Na3Cl2I (P-6m2)

Na3Cl2I was derived from K3Cl2I (P-6m2; itself a randomly generated crystal) by replacing K by Na.

Method
The geometry is from LDA (VASP, 450 eV cutoff) under symmetry constraints. Single-point runs followed with G0W0@PBE (ABINIT) and r2SCAN (Quantum ESPRESSO). Values from the machine-learned potential MACE-MPA-0+D3(BJ) follow a separate relaxation.

Computing times, on virtual CPUs of a shared server
Method | k-points | One run
LDA (VASP) | 8×8×3 | not given
r2SCAN (Quantum ESPRESSO) | 8×8×3 | 6.3 min on 2 CPUs
HSE06@PBE (GPAW) | 4×4×2 | not given
G0W0@PBE (ABINIT) | 4×4×1 | not given
MACE-MPA-0+D3(BJ) | n/a | under 1 s on 1 CPU
One run is the wall time to compute the 6-atom cell from scratch, at fixed geometry with those k-points, plus any analysis of its bands, orbitals and charges, which differs between methods.

The G0W0@PBE gap is rough, as its k-mesh is coarse. Spin-orbit coupling is left out of the properties listed below, though the crystal holds I. The formation energy's elemental references include the I2 molecule.

Structure
The crystal is hexagonal (P-6m2). Its primitive cell in POSCAR format:
Na3Cl2I
1.0
3.969 0 0
-1.9845 3.4373 0
0 0 10.6223
Cl Na I
2 3 1
Direct
0.3333 0.6667 0.6612
0.3333 0.6667 0.3388
0.6667 0.3333 0.1884
0.6667 0.3333 0.5
0.6667 0.3333 0.8116
0 0 0

Properties
Property | Method and value
Band gap (eV) | LDA gives 2.27, G0W0@PBE gives 4.63, r2SCAN gives 3.31
Formation energy (eV/atom) | LDA gives −1.746, MACE-MPA-0+D3(BJ) gives −1.802
Volume per atom (Å³) | LDA gives 24.15, MACE-MPA-0+D3(BJ) gives 25.75
Mean static permittivity | LDA gives 6.8
Bulk modulus (GPa) | LDA gives 27, MACE-MPA-0+D3(BJ) gives 21
Harmonic-mean electron mass (m_e) | LDA gives 0.363
Harmonic-mean hole mass (m_e) | LDA gives 0.59

In LDA the gap is direct; the valence edge is mainly I p; the conduction edge is mainly Na s and Cl s.

Stability
At 0 K, LDA finds no imaginary vibration at the zone centre.